Relaxed structures from a DFT study of an O vacancy near the interface of amorphous Al2O3 on amorphous In3GaZn2O8

They can include metastable forms and reference structures, such as a clean host or a free molecule. Learned potentials proposed many of the starting structures, and made any amorphous part.

A reaction's end (Al52Ga10H2In30O157Zn20, charge +2), relaxed in r2SCAN:
271
Lattice="11 0 0 0 11 0 0 0 26.1985" pbc="T T T"
O 0.272 10.085 0.212
O 7.601 9.578 0.291
In 8.212 3.555 0.371
O 5.464 7.237 0.45
In 2.536 3.765 0.677
Zn 3.588 0.375 0.822
O 9.236 5.149 1.021
Ga 5.701 5.364 1.061
In 3.446 7.548 1.064
O 1.321 7.695 1.062
In 9.397 9.046 1.122
Zn 7.512 0.435 1.184
O 5.977 3.303 1.209
O 3.825 5.281 1.393
In 0.103 5.997 1.43
O 9.014 2.108 1.64
Zn 10.945 2.329 1.671
O 3.239 9.719 1.768
O 3.261 2.077 1.926
Zn 1.306 9.81 1.973
O 0.947 3.923 2.248
O 5.962 0.178 2.402
O 9.472 7.441 2.412
O 0.819 0.763 2.629
O 8.854 10.524 2.577
Zn 8.448 5.714 2.727
O 6.52 5.783 2.712
In 5.322 2.128 2.808
O 3.91 7.301 3.125
Zn 4.123 5.229 3.415
Ga 2.318 1.541 3.489
Zn 8.853 2.733 3.508
O 0.591 6.487 3.588
O 0.237 9.394 3.628
In 4.253 9.452 3.601
Ga 10.256 0.005 3.701
O 7.158 2.002 3.969
O 9.426 4.503 3.998
Ga 10.216 7.693 4.131
O 4.738 3.578 4.181
O 6.134 8.95 4.223
In 7.222 10.728 4.199
O 3.61 0.417 4.25
In 0.647 4.412 4.313
Zn 2.316 7.12 4.297
O 10.042 1.571 4.593
In 6.438 6.926 4.605
O 2.654 5.286 4.806
O 1.779 2.585 4.898
O 8.556 7.168 5.017
O 2.941 8.722 5.224
Zn 1.18 9.476 5.397
O 8.965 10.229 5.459
In 6.31 2.942 5.632
O 6.873 5.042 5.674
O 10.867 8.08 5.902
O 6.386 0.503 6.022
Zn 4.339 0.521 6.054
In 8.974 4.996 6.077
In 3.137 3.924 6.216
O 0.118 4.86 6.288
O 5.124 6.924 6.252
In 9.151 1.106 6.477
Zn 1.19 1.6 6.544
O 4.521 2.398 6.596
O 8.12 2.994 6.763
In 8.925 8.432 6.853
O 1.161 10.667 6.861
Zn 0.404 6.562 7.098
In 3.888 8.263 7.137
Zn 5.869 5.506 7.323
O 10.616 2.045 7.499
O 4.307 10.307 7.601
O 2.13 2.851 7.745
O 9.384 6.431 7.662
O 1.795 7.767 7.876
O 7.188 8.743 7.948
In 6.441 10.763 8.03
O 4.175 4.727 8.063
Ga 0.939 9.481 8.226
O 8.379 0.557 8.377
In 4.004 2.544 8.696
O 10.18 9.15 8.779
O 5.953 1.717 8.921
In 7.776 2.792 8.867
O 6.829 4.843 8.911
In 0.373 3.034 9.111
O 4.394 8.025 9.233
Zn 8.647 5.605 9.257
O 9.437 3.86 9.732
Zn 2.268 7.511 9.831
O 1.82 9.649 9.845
In 6.571 8.143 9.886
In 3.961 10.106 9.869
O 3.262 1.071 9.982
In 4.801 5.22 10.043
In 9.261 0.086 10.19
O 6.091 10.186 10.186
Ga 10.151 8.056 10.338
O 10.856 1.346 10.376
O 1.808 3.765 10.403
O 8.499 7.203 10.414
O 0.519 6.909 10.63
Zn 1.502 0.445 10.65
O 4.617 3.261 10.712
Zn 5.947 1.665 10.926
O 7.949 1.685 10.883
O 3.193 6.319 11.058
O 6.017 6.484 11.154
O 9.853 9.515 11.521
Ga 2.983 2.776 11.557
In 9.229 2.963 11.872
In 1.405 5.327 11.868
O 3.737 9.52 11.996
Zn 7.865 6.387 12.152
O 2.104 1.308 12.303
In 4.492 7.466 12.298
O 10.811 4.04 12.479
O 5.3 1.214 12.672
O 7.971 4.543 12.672
O 6.252 8.558 12.68
Zn 5.532 10.333 12.744
O 2.885 4.101 12.839
O 10.007 1.4 13.291
Ga 9.922 8.949 13.297
O 8.707 7.547 13.512
Ga 0.829 1.441 13.575
In 2.456 9.454 13.625
O 0.619 8.371 13.755
O 3.391 7.528 14.003
O 0.921 5.656 14.073
Ga 5.871 1.995 14.202
Al 10.965 4.218 14.208
O 5.623 3.849 14.257
Al 7.42 4.179 14.294
Zn 3.796 4.46 14.38
O 7.678 2.4 14.483
O 1.315 10.946 14.543
In 7.142 8.527 14.568
O 0.956 2.865 14.728
O 6.35 10.473 14.653
O 9.388 9.909 14.819
Al 0.744 7.092 14.982
In 9.143 1.064 15.201
O 9.541 4.421 15.265
O 7.287 5.636 15.396
O 3.067 9.389 15.731
Al 3.63 7.633 15.835
O 5.232 1.55 15.939
O 4.031 5.763 15.898
O 10.2 7.247 15.897
O 5.61 7.673 15.924
Al 8.963 5.966 16.018
Al 1.803 10.527 16.223
Al 6.149 0.055 16.277
O 3.005 3.518 16.291
O 1.918 6.902 16.261
Al 9.746 8.957 16.312
Al 5.745 5.842 16.388
Al 1.234 2.627 16.478
O 8.062 8.442 16.622
O 10.409 2.031 16.681
Al 2.383 5.197 16.705
O 7.829 0.369 16.795
O 2.062 1.129 16.87
Al 4.527 2.852 16.947
O 0.286 9.721 16.913
O 0.68 4.304 17.058
O 5.702 4.171 17.235
Al 9.774 3.604 17.265
O 5.496 9.857 17.398
Al 6.51 8.271 17.467
O 8.878 5.189 17.627
O 8.033 2.887 17.759
O 3.853 7.751 17.88
O 6.576 6.411 17.955
Al 7.241 4.433 18.099
O 2.574 10.266 18.247
Al 7.922 1.244 18.318
Al 4.065 9.414 18.3
O 4.18 2.016 18.456
O 2.553 5.312 18.472
Al 0.811 9.616 18.64
Al 2.522 1.133 18.683
O 1.424 2.554 18.831
Al 1.08 4.365 19.035
Al 2.682 6.982 18.951
O 10.191 3.492 19.126
O 6.467 0.663 19.194
O 1.296 8.02 19.209
O 6.779 8.557 19.24
O 10.098 9.095 19.203
O 9.323 0.903 19.351
O 0.037 5.762 19.437
Al 10.869 1.864 19.531
O 0.757 0.16 19.596
Al 7.18 6.817 19.64
Al 9.406 5.028 19.849
Al 10.583 7.439 19.833
O 7.436 4.724 19.862
Al 5.045 1.602 19.954
O 8.877 6.796 19.951
O 4.499 9.402 20.13
Al 6.389 10.041 20.247
Al 9.497 10.37 20.231
O 3.251 0.927 20.431
O 3.401 6.874 20.583
O 1.819 4.322 20.904
O 5.923 6.427 20.864
O 5.825 2.89 20.985
O 7.974 10.284 21.044
Al 4.869 7.817 21.201
O 0.414 1.881 21.287
Al 6.135 4.678 21.286
O 5.488 0.417 21.393
Al 3.804 10.563 21.399
Al 0.986 0.163 21.455
O 9.773 4.648 21.572
Al 2.877 5.545 21.627
O 10.914 7.439 21.588
O 2.172 9.699 21.67
O 10.453 10.335 21.708
O 6.142 8.89 21.911
Al 1.326 3.105 22.077
Al 6.506 1.724 22.247
O 4.301 4.668 22.294
Al 1.362 8.141 22.338
Al 10.983 5.75 22.459
Al 7.523 9.654 22.629
O 8.116 2.403 22.655
O 1.757 6.393 22.72
O 7.108 4.898 22.834
O 3.965 7.907 22.868
O 2.726 2.385 23.003
Al 8.773 4.173 22.959
O 0.591 4.078 23.319
O 1.004 0.374 23.412
H 4.331 7.095 23.367
Al 10.373 10.069 23.431
O 3.908 10.737 23.401
O 7.098 0.209 23.489
Al 4.105 3.377 23.5
O 8.908 8.972 23.475
O 5.447 2.18 23.658
O 9.674 5.914 23.709
O 0.597 8.797 23.846
Al 2.594 0.871 23.914
H 5.007 6.282 24.096
Al 8.502 1.592 24.224
Al 6.521 5.809 24.247
Al 3.883 9.064 24.21
Al 5.559 0.224 24.426
Al 9.16 7.432 24.389
O 9.798 0.408 24.536
O 9.304 3.398 24.581
O 7.426 7.235 24.79
O 5.461 9.438 24.864
Al 0.04 3.846 24.969
O 3.996 3.509 25.266
O 2.744 8.483 25.342
Al 0.46 0.626 25.397
O 2.278 0.633 25.579
O 7.367 1.857 25.59
O 6.534 4.666 25.576
Al 0.911 8.469 25.629
Al 5.609 2.688 25.714
O 10.18 7.767 25.78
Al 6.511 8.392 25.844
O 5.021 0.976 25.895
O 0.373 2.336 25.895
O 1.003 4.956 25.947

A reaction's end (Al52Ga10H2In30O157Zn20, charge +2), relaxed in r2SCAN:
271
Lattice="11 0 0 0 11 0 0 0 26.1985" pbc="T T T"
O 0.292 10.074 0.23
O 5.45 7.16 0.341
O 7.59 9.534 0.302
In 8.238 3.497 0.383
In 2.538 3.737 0.681
Zn 3.566 0.351 0.805
O 9.236 5.13 0.989
Ga 5.702 5.316 1.058
In 3.453 7.533 1.062
O 1.329 7.669 1.058
In 9.414 9.036 1.118
Zn 7.503 0.393 1.185
O 5.986 3.277 1.186
O 3.829 5.255 1.393
In 0.111 5.976 1.419
O 9.022 2.076 1.671
Zn 10.954 2.296 1.695
O 3.242 9.705 1.776
O 3.266 2.054 1.926
Zn 1.309 9.801 1.986
O 0.951 3.905 2.25
O 5.963 0.154 2.41
O 9.486 7.416 2.396
O 8.857 10.499 2.578
O 0.828 0.743 2.655
Zn 8.458 5.696 2.707
O 6.532 5.785 2.683
In 5.326 2.107 2.802
O 3.933 7.287 3.114
Zn 4.126 5.213 3.415
Ga 2.329 1.528 3.5
Zn 8.857 2.72 3.527
O 0.604 6.471 3.582
O 0.236 9.372 3.63
In 4.263 9.447 3.602
Ga 10.246 10.979 3.724
O 7.158 1.986 3.969
O 9.43 4.495 3.991
Ga 10.224 7.672 4.123
O 4.755 3.565 4.164
O 6.141 8.936 4.226
In 7.225 10.716 4.207
O 3.628 0.411 4.255
In 0.657 4.401 4.311
Zn 2.328 7.108 4.286
O 10.048 1.558 4.601
In 6.446 6.912 4.599
O 2.666 5.275 4.806
O 1.789 2.577 4.905
O 8.563 7.158 5.008
O 2.947 8.71 5.215
Zn 1.184 9.457 5.4
O 8.979 10.223 5.452
In 6.31 2.934 5.629
O 6.879 5.033 5.667
O 10.872 8.061 5.898
O 6.397 0.495 6.03
Zn 4.347 0.516 6.062
In 8.981 4.981 6.075
In 3.127 3.923 6.236
O 5.124 6.908 6.242
O 0.128 4.851 6.282
In 9.155 1.098 6.487
Zn 1.19 1.593 6.55
O 4.522 2.397 6.594
O 8.117 2.985 6.764
In 8.936 8.415 6.851
O 1.153 10.657 6.859
Zn 0.41 6.55 7.1
In 3.894 8.25 7.133
Zn 5.873 5.496 7.32
O 10.615 2.061 7.493
O 4.313 10.293 7.598
O 9.388 6.412 7.659
O 2.133 2.836 7.758
O 1.802 7.757 7.873
O 7.194 8.73 7.933
In 6.45 10.751 8.034
O 4.175 4.721 8.064
Ga 0.942 9.471 8.229
O 8.387 0.549 8.386
In 4.009 2.531 8.7
O 10.185 9.128 8.771
O 5.959 1.708 8.925
In 7.778 2.787 8.872
O 6.83 4.839 8.909
In 0.371 3.021 9.126
O 4.404 8.008 9.225
Zn 8.652 5.594 9.261
O 9.436 3.85 9.744
Zn 2.264 7.5 9.832
O 1.828 9.633 9.845
In 6.577 8.126 9.872
In 3.971 10.088 9.868
O 3.275 1.052 9.982
In 4.796 5.218 10.044
In 9.257 0.086 10.21
O 6.104 10.168 10.176
Ga 10.151 8.049 10.339
O 10.871 1.321 10.365
O 1.803 3.763 10.412
O 8.5 7.193 10.412
O 0.516 6.898 10.629
Zn 1.518 0.432 10.657
O 4.613 3.257 10.712
Zn 5.944 1.66 10.93
O 7.948 1.685 10.892
O 3.191 6.317 11.061
O 6.018 6.479 11.153
O 9.851 9.508 11.52
Ga 2.981 2.78 11.567
In 9.213 2.966 11.898
In 1.399 5.324 11.88
O 3.744 9.517 11.994
Zn 7.86 6.396 12.159
O 2.104 1.31 12.307
In 4.497 7.461 12.301
O 10.806 4.033 12.496
O 5.309 1.209 12.676
O 7.97 4.554 12.689
O 6.254 8.551 12.691
O 2.887 4.105 12.844
Zn 5.531 10.326 12.761
O 10.006 1.389 13.293
Ga 9.922 8.951 13.301
O 8.708 7.55 13.517
Ga 0.829 1.437 13.583
In 2.459 9.451 13.624
O 0.62 8.366 13.742
O 3.394 7.527 14.002
O 0.92 5.651 14.079
Ga 5.881 1.997 14.205
Al 10.961 4.216 14.227
O 5.63 3.85 14.264
Al 7.425 4.187 14.313
Zn 3.803 4.458 14.386
O 7.689 2.404 14.48
O 1.313 10.936 14.54
In 7.144 8.526 14.581
O 0.942 2.856 14.743
O 6.347 10.47 14.663
O 9.386 9.909 14.824
Al 0.747 7.095 14.977
In 9.148 1.065 15.213
O 9.531 4.425 15.285
O 7.287 5.644 15.416
O 3.078 9.392 15.722
Al 3.634 7.637 15.837
O 5.237 1.558 15.937
O 4.036 5.771 15.895
O 10.207 7.251 15.893
O 5.619 7.678 15.938
Al 8.962 5.984 16.035
Al 1.812 10.524 16.224
Al 6.14 0.057 16.284
O 3.007 3.527 16.274
O 1.923 6.912 16.252
Al 9.754 8.957 16.316
Al 5.742 5.855 16.407
Al 1.238 2.632 16.5
O 8.073 8.434 16.634
O 10.405 2.034 16.705
Al 2.378 5.204 16.688
O 7.819 0.381 16.801
O 2.074 1.13 16.853
Al 4.53 2.868 16.939
O 0.288 9.723 16.912
O 0.673 4.323 17.036
O 5.702 4.188 17.242
Al 9.772 3.623 17.257
O 5.501 9.857 17.411
Al 6.52 8.274 17.485
O 8.887 5.214 17.649
O 8.026 2.91 17.762
O 3.86 7.744 17.879
O 6.584 6.417 17.985
Al 7.24 4.461 18.108
O 2.583 10.267 18.232
Al 7.902 1.264 18.32
Al 4.066 9.405 18.31
O 4.181 2.038 18.441
O 2.558 5.304 18.45
Al 0.819 9.626 18.64
Al 2.524 1.137 18.669
O 1.425 2.573 18.779
Al 2.687 6.967 18.947
Al 1.093 4.374 19.029
O 10.195 3.511 19.113
O 6.453 0.675 19.205
O 1.318 8.028 19.183
O 10.118 9.105 19.232
O 6.795 8.569 19.253
O 9.3 0.91 19.352
O 0.06 5.778 19.443
O 0.763 0.207 19.533
Al 10.86 1.872 19.48
Al 7.187 6.844 19.687
Al 9.428 5.056 19.836
Al 5.022 1.603 19.949
O 7.443 4.738 19.876
Al 10.635 7.459 19.881
O 8.898 6.817 20.009
O 4.5 9.393 20.133
Al 9.447 10.371 20.226
Al 6.35 10.038 20.251
O 3.286 0.941 20.401
O 3.39 6.809 20.575
O 1.87 4.292 20.903
O 5.913 6.435 20.91
O 5.808 2.891 21
O 7.93 10.258 21.047
O 0.411 1.905 21.245
Al 6.156 4.675 21.268
Al 4.786 7.812 21.287
Al 0.94 0.192 21.397
O 5.478 0.398 21.41
Al 3.762 10.545 21.397
O 9.815 4.651 21.554
O 0.079 7.456 21.609
O 2.097 9.823 21.59
Al 2.895 5.515 21.667
O 10.401 10.407 21.691
O 6.11 8.836 21.992
Al 1.325 3.099 22.071
Al 6.495 1.696 22.238
O 4.349 4.702 22.395
Al 1.624 8.109 22.377
Al 0.013 5.772 22.479
O 8.137 2.321 22.628
Al 7.518 9.621 22.635
O 3.624 8.138 22.674
O 7.181 4.835 22.797
O 1.782 6.285 22.799
Al 8.842 4.037 22.885
O 2.727 2.38 23.003
O 0.54 4.019 23.319
O 0.957 0.396 23.431
O 8.951 8.972 23.436
Al 10.437 10.061 23.398
O 3.892 10.757 23.43
O 7.092 0.174 23.515
Al 4.114 3.341 23.519
O 5.473 2.171 23.674
O 9.676 5.931 23.706
H 4.965 6.07 23.757
O 0.681 8.797 23.84
Al 2.561 0.859 23.909
Al 3.862 9.005 24.144
Al 8.472 1.499 24.22
Al 6.871 5.709 24.256
Al 5.516 0.155 24.399
H 5.076 6.426 24.431
Al 9.231 7.474 24.359
O 9.78 0.348 24.558
O 9.279 3.376 24.564
O 7.47 7.251 24.752
O 5.452 9.361 24.808
Al 0.021 3.813 24.975
O 4.021 3.48 25.283
Al 0.436 0.614 25.4
O 2.787 8.467 25.373
O 2.258 0.666 25.585
O 7.378 1.817 25.61
O 6.567 4.655 25.566
Al 0.947 8.469 25.626
Al 5.617 2.61 25.705
O 10.207 7.779 25.773
Al 6.508 8.369 25.822
O 5.035 0.906 25.893
O 0.315 2.313 25.918
O 1.007 4.916 25.942

A reaction's end (Al52Ga10H2In30O157Zn20, charge +2), relaxed in r2SCAN:
271
Lattice="11 0 0 0 11 0 0 0 26.1985" pbc="T T T"
O 0.325 10.055 0.194
O 7.618 9.547 0.28
In 8.178 3.555 0.415
O 5.475 7.165 0.473
In 2.534 3.726 0.678
Zn 3.617 0.332 0.787
O 9.227 5.152 1.029
Zn 7.49 0.411 1.124
O 5.978 3.236 1.14
Ga 5.692 5.29 1.067
In 3.437 7.457 1.149
O 1.306 7.737 1.15
In 9.453 9.055 1.096
O 3.823 5.231 1.432
In 0.098 6.003 1.448
O 9.048 2.129 1.664
Zn 10.959 2.353 1.661
O 3.275 9.67 1.75
O 3.282 2.03 1.913
Zn 1.335 9.751 1.97
O 0.971 3.919 2.264
O 5.975 0.15 2.381
O 9.473 7.451 2.407
O 8.87 10.524 2.543
O 0.841 0.761 2.593
O 6.519 5.712 2.719
Zn 8.451 5.718 2.742
In 5.345 2.101 2.777
O 3.935 7.254 3.187
Zn 4.125 5.177 3.445
Ga 2.337 1.53 3.481
Zn 8.86 2.718 3.529
Ga 10.302 0.039 3.605
O 0.585 6.478 3.613
O 0.237 9.404 3.636
In 4.252 9.432 3.611
O 7.165 1.973 3.963
O 9.431 4.488 4.009
Ga 10.207 7.697 4.135
O 4.739 3.517 4.167
O 6.14 8.926 4.203
In 7.232 10.705 4.191
O 3.592 0.38 4.257
In 0.644 4.398 4.325
Zn 2.313 7.096 4.338
O 10.042 1.525 4.6
In 6.417 6.898 4.599
O 2.655 5.259 4.826
O 1.775 2.561 4.897
O 8.545 7.133 5.005
O 2.931 8.71 5.238
Zn 1.166 9.473 5.4
O 8.898 10.184 5.513
In 6.299 2.902 5.628
O 6.852 5.012 5.677
O 10.851 8.073 5.907
O 6.354 0.488 6.012
Zn 4.317 0.509 6.059
In 8.961 4.976 6.077
In 3.11 3.908 6.249
O 0.115 4.841 6.304
O 5.126 6.918 6.269
In 9.149 1.063 6.481
Zn 1.177 1.58 6.539
O 4.504 2.388 6.604
O 8.114 2.963 6.756
In 8.896 8.412 6.854
O 1.156 10.652 6.873
Zn 0.387 6.553 7.098
In 3.881 8.252 7.151
Zn 5.858 5.483 7.326
O 10.604 2.027 7.497
O 4.293 10.299 7.615
O 9.363 6.416 7.659
O 2.119 2.819 7.761
O 1.785 7.75 7.885
O 7.168 8.729 7.968
In 6.433 10.751 8.024
O 4.161 4.716 8.08
Ga 0.929 9.462 8.233
O 8.369 0.544 8.389
In 4.005 2.529 8.704
O 10.172 9.132 8.787
O 5.951 1.704 8.922
In 7.779 2.774 8.863
O 6.821 4.824 8.917
In 0.365 3.018 9.109
Zn 8.633 5.595 9.26
O 4.377 8.019 9.252
O 9.435 3.853 9.736
Zn 2.268 7.494 9.84
In 6.564 8.143 9.906
O 1.813 9.641 9.851
In 3.951 10.104 9.874
O 3.251 1.073 10.006
In 4.806 5.205 10.056
In 9.252 0.075 10.201
O 6.081 10.188 10.197
Ga 10.152 8.041 10.345
O 10.846 1.339 10.384
O 1.794 3.739 10.415
O 8.497 7.191 10.421
O 0.522 6.896 10.645
Zn 1.484 0.427 10.659
O 4.619 3.248 10.718
Zn 5.954 1.656 10.93
O 7.951 1.683 10.892
O 3.193 6.301 11.075
O 6.015 6.478 11.166
O 9.854 9.504 11.526
Ga 2.982 2.739 11.55
In 9.237 2.966 11.873
In 1.412 5.302 11.876
O 3.736 9.519 12
Zn 7.869 6.379 12.156
O 2.1 1.275 12.316
In 4.488 7.466 12.301
O 10.799 4.064 12.513
O 5.305 1.212 12.681
O 7.972 4.539 12.679
O 6.253 8.562 12.677
Zn 5.528 10.333 12.743
O 2.874 4.057 12.842
O 10.011 1.398 13.287
Ga 9.931 8.938 13.3
O 8.71 7.54 13.52
Ga 0.831 1.434 13.587
In 2.457 9.464 13.629
O 0.629 8.356 13.747
O 3.39 7.545 14.008
O 0.973 5.629 14.127
Ga 5.881 1.994 14.209
Al 10.977 4.215 14.242
O 5.628 3.848 14.266
Al 7.423 4.181 14.301
Zn 3.794 4.436 14.373
O 7.688 2.402 14.489
In 7.149 8.537 14.561
O 1.298 10.932 14.555
O 6.334 10.466 14.675
O 0.936 2.84 14.759
O 9.395 9.909 14.814
Al 0.765 7.093 14.989
In 9.164 1.072 15.199
O 9.543 4.432 15.292
O 7.289 5.647 15.396
O 3.074 9.398 15.746
Al 3.636 7.642 15.835
O 4.031 5.77 15.878
O 10.217 7.258 15.89
O 5.613 7.686 15.924
O 5.248 1.562 15.951
Al 8.962 5.998 16.021
Al 1.802 10.526 16.23
Al 6.154 0.067 16.295
O 3.007 3.517 16.27
O 1.93 6.922 16.283
Al 9.761 8.964 16.308
Al 5.741 5.85 16.376
Al 1.239 2.616 16.518
O 8.076 8.433 16.616
O 10.402 2.031 16.721
Al 2.372 5.191 16.669
O 7.849 0.375 16.784
O 2.083 1.117 16.88
Al 4.535 2.874 16.944
O 0.285 9.736 16.932
O 0.669 4.316 17.034
Al 9.79 3.65 17.244
O 5.708 4.195 17.233
O 5.51 9.871 17.443
Al 6.52 8.271 17.457
O 8.888 5.24 17.64
O 8.05 2.938 17.724
O 3.875 7.746 17.889
O 6.583 6.428 17.951
Al 7.249 4.471 18.093
Al 7.965 1.3 18.272
Al 4.07 9.4 18.329
O 2.599 10.27 18.296
O 2.551 5.288 18.432
O 4.188 2.066 18.456
Al 2.545 1.145 18.701
Al 0.818 9.644 18.664
O 1.426 2.574 18.788
Al 2.647 6.959 18.887
Al 1.085 4.375 19.038
O 6.483 0.745 19.108
O 10.194 3.519 19.118
O 1.301 8.028 19.156
O 6.822 8.582 19.223
O 10.119 9.118 19.258
O 9.289 0.917 19.383
O 0.053 5.786 19.447
Al 10.862 1.882 19.505
O 0.751 0.218 19.563
Al 7.204 6.828 19.624
O 7.43 4.768 19.863
Al 9.429 5.057 19.865
Al 10.638 7.468 19.891
Al 5.048 1.638 19.962
O 8.896 6.83 20.029
Al 6.408 10.171 20.045
O 4.599 9.375 20.196
Al 9.451 10.375 20.255
O 3.339 0.94 20.413
O 3.358 6.797 20.514
O 1.83 4.311 20.901
O 5.911 6.474 20.853
O 5.836 2.897 21.012
O 7.898 10.157 21.028
Al 4.71 7.78 21.19
O 5.587 0.376 21.332
O 0.409 1.921 21.262
Al 6.125 4.69 21.302
Al 0.933 0.204 21.436
Al 3.792 10.567 21.467
O 9.803 4.671 21.578
Al 2.882 5.522 21.636
O 0.1 7.48 21.615
O 2.097 9.832 21.558
O 10.371 10.435 21.737
Al 1.321 3.115 22.092
H 6.804 7.652 22.084
Al 6.481 1.719 22.327
O 4.343 4.726 22.327
O 6.322 8.471 22.286
Al 1.647 8.171 22.387
Al 0.047 5.793 22.48
O 3.676 8.196 22.605
O 8.127 2.374 22.701
Al 7.599 9.687 22.689
O 7.138 4.973 22.825
O 1.828 6.335 22.79
O 2.722 2.426 23.012
Al 8.807 4.199 22.967
O 0.576 4.079 23.332
O 3.978 10.913 23.285
O 0.995 0.411 23.416
Al 10.474 10.074 23.447
O 6.952 0.125 23.518
Al 4.091 3.42 23.527
O 8.988 8.978 23.499
O 5.535 2.414 23.686
O 9.7 5.931 23.695
Al 2.627 0.854 23.883
O 0.734 8.824 23.863
H 5.04 6.543 24.084
Al 8.587 1.655 24.286
Al 6.558 5.827 24.269
Al 4.136 8.031 24.264
Al 9.21 7.433 24.406
Al 5.393 10.881 24.402
O 9.818 0.402 24.568
O 9.315 3.426 24.607
O 7.487 7.214 24.832
O 5.374 9.157 24.853
Al 0.059 3.859 24.988
O 3.97 3.465 25.301
O 2.797 8.004 25.343
Al 0.507 0.621 25.4
O 2.312 0.612 25.56
O 7.425 1.829 25.627
Al 5.621 2.571 25.608
O 6.508 4.69 25.567
Al 0.987 8.392 25.623
O 5.069 0.846 25.808
O 10.245 7.733 25.782
O 0.414 2.341 25.895
Al 6.547 8.322 25.91
O 1.004 4.97 25.975
